Relaxed surfaces of ErZr3Ru4 (Im-3m)

Miller indices refer to the conventional cell with roughly a = 6.6 Å. A slab's termination, or an adsorbate's site, needn't be the most stable one. Unless it was free, the lattice is the bulk crystal's, which may come from another functional.

A (110) slab (3 Er, 12 Ru and 9 Zr atoms), relaxed in r2SCAN+U with the first 8 atoms held:
24
Lattice="5.6888 0 0 -1.8963 5.3635 0 0 0 26.8923" pbc="T T F"
Ru 0.948 1.341 12.285
Zr 3.793 1.341 12.285
Zr 0 4.023 12.285
Ru 2.844 4.023 12.285
Zr 0 0 14.607
Ru 2.844 0 14.607
Ru -0.948 2.682 14.607
Er 1.896 2.682 14.607
Zr 3.79 1.343 7.646
Zr 0.003 4.021 7.646
Ru 0.978 1.383 7.793
Ru 2.815 3.98 7.793
Zr 1.896 2.682 9.94
Er 0 0 9.962
Ru 2.844 0 9.955
Ru -0.948 2.682 9.955
Ru 0.942 1.332 16.939
Zr 3.821 1.321 16.947
Zr -0.028 4.043 16.947
Ru 2.851 4.032 16.939
Ru 2.844 0 19.029
Ru -0.948 2.682 19.029
Zr 1.896 2.682 19.158
Er 0 0 19.444

A (211) slab (4 Er, 16 Ru and 12 Zr atoms), relaxed in r2SCAN+U:
32
Lattice="5.6888 0 0 0 9.2898 0 0 0 26.007" pbc="T T F"
Zr 1.948 2.258 7.885
Ru 5.037 2.158 7.966
Er 5.67 4.774 8.774
Zr 0.02 9.226 8.981
Ru 2.835 0.161 9.118
Ru 2.805 4.497 9.169
Zr 3.677 6.98 10.266
Ru 0.963 2.349 10.394
Zr 3.882 2.345 10.387
Ru 0.846 6.983 10.367
Zr 1.863 4.649 11.615
Ru 4.762 4.679 11.611
Er 1.899 0.022 11.7
Ru 4.756 9.282 11.662
Zr 5.662 6.977 12.935
Ru 2.841 6.976 12.957
Zr 0.027 2.333 13.072
Ru 2.848 2.331 13.05
Ru 0.933 4.638 14.345
Er 3.79 4.667 14.307
Ru 0.927 0.035 14.396
Zr 3.825 0.004 14.392
Ru 4.843 2.338 15.64
Zr 1.806 6.99 15.62
Ru 4.726 6.994 15.613
Zr 2.011 2.335 15.741
Ru 2.884 9.142 16.838
Ru 2.854 4.806 16.889
Zr 5.669 4.581 17.026
Er 0.019 0.129 17.233
Ru 0.652 6.803 18.041
Zr 3.741 6.903 18.122

A (321) slab (6 Er, 24 Ru and 18 Zr atoms), relaxed in r2SCAN+U with the first 16 atoms held:
48
Lattice="5.6888 0 0 -1.8963 14.1905 0 0 0 24.9359" pbc="T T F"
Zr 1.896 5.575 11.151
Ru 4.741 5.575 11.151
Ru 0.948 12.67 11.151
Zr 3.793 12.67 11.151
Er 0 3.041 12.029
Ru 2.844 3.041 12.029
Ru -0.948 10.136 12.029
Zr 1.896 10.136 12.029
Ru 0.948 0.507 12.907
Zr 3.793 0.507 12.907
Zr 0 7.602 12.907
Ru 2.844 7.602 12.907
Ru 0.948 5.068 13.785
Zr 3.793 5.068 13.785
Er 0 12.163 13.785
Ru 2.844 12.163 13.785
Zr -0.014 1.603 7.848
Zr 1.876 8.628 7.83
Ru 3.055 1.557 7.944
Ru -0.629 8.514 7.872
Er 1.897 13.092 8.34
Zr 0.025 6.044 8.497
Ru 2.733 6.142 8.689
Ru -0.991 13.291 8.742
Zr 3.698 3.593 9.343
Ru 0.862 3.528 9.395
Zr -0.102 10.66 9.357
Ru 2.735 10.602 9.478
Zr 1.947 0.986 10.29
Ru 4.739 0.99 10.297
Ru 0.957 8.107 10.315
Er 3.821 8.094 10.304
Zr 1.9 2.527 14.632
Ru 4.725 2.501 14.647
Ru 0.938 9.611 14.629
Zr 3.746 9.644 14.64
Ru 2.942 0.013 15.469
Ru -0.833 7.13 15.456
Zr -1.81 14.183 15.574
Er 2.033 7.053 15.71
Ru 2.927 4.399 16.204
Ru -0.914 11.502 16.292
Zr -0.039 4.521 16.371
Zr 1.858 11.72 16.441
Ru 0.795 2.119 16.957
Zr -0.02 9.17 17.112
Ru 2.586 9.408 17.064
Er 3.725 1.914 17.321

A (111) slab (6 Er, 24 Ru and 18 Zr atoms), relaxed in r2SCAN+U with the first 20 atoms held:
48
Lattice="9.2898 0 0 4.6449 8.0452 0 0 0 26.6577" pbc="T T F"
Ru 0 0 11.433
Ru 4.645 0 11.433
Ru 2.322 4.023 11.433
Ru 6.967 4.023 11.433
Zr 2.322 1.341 12.381
Zr 6.967 1.341 12.381
Zr 4.645 5.363 12.381
Er 9.29 5.363 12.381
Ru 4.645 2.682 13.329
Ru 9.29 2.682 13.329
Ru 6.967 6.704 13.329
Ru 11.612 6.704 13.329
Er 0 0 14.277
Zr 4.645 0 14.277
Zr 2.322 4.023 14.277
Zr 6.967 4.023 14.277
Ru 2.322 1.341 15.225
Ru 6.967 1.341 15.225
Ru 4.645 5.363 15.225
Ru 9.29 5.363 15.225
Ru 7.141 6.561 8.061
Ru 11.439 6.561 8.061
Er 9.29 0.056 8.45
Zr 7.022 4.034 8.679
Zr 11.558 4.034 8.679
Zr 9.29 8.004 8.661
Ru 2.282 1.397 9.627
Ru 7.007 1.397 9.627
Ru 9.29 5.289 9.585
Ru 4.645 5.388 9.589
Er 4.645 2.684 10.439
Zr 9.29 2.646 10.457
Zr 6.948 6.726 10.513
Zr 11.631 6.726 10.513
Er 4.645 2.686 16.115
Zr 9.29 2.67 16.157
Zr 6.977 6.707 16.214
Zr 11.603 6.707 16.214
Ru 6.951 4.063 17.031
Ru 11.629 4.063 17.031
Ru 9.29 8.023 17.005
Ru 4.645 7.966 17.076
Zr 2.35 1.353 17.991
Zr 6.939 1.353 17.991
Zr 4.645 5.38 17.998
Er 9.29 5.378 18.142
Ru 9.29 2.438 18.599
Ru 4.645 2.901 18.699
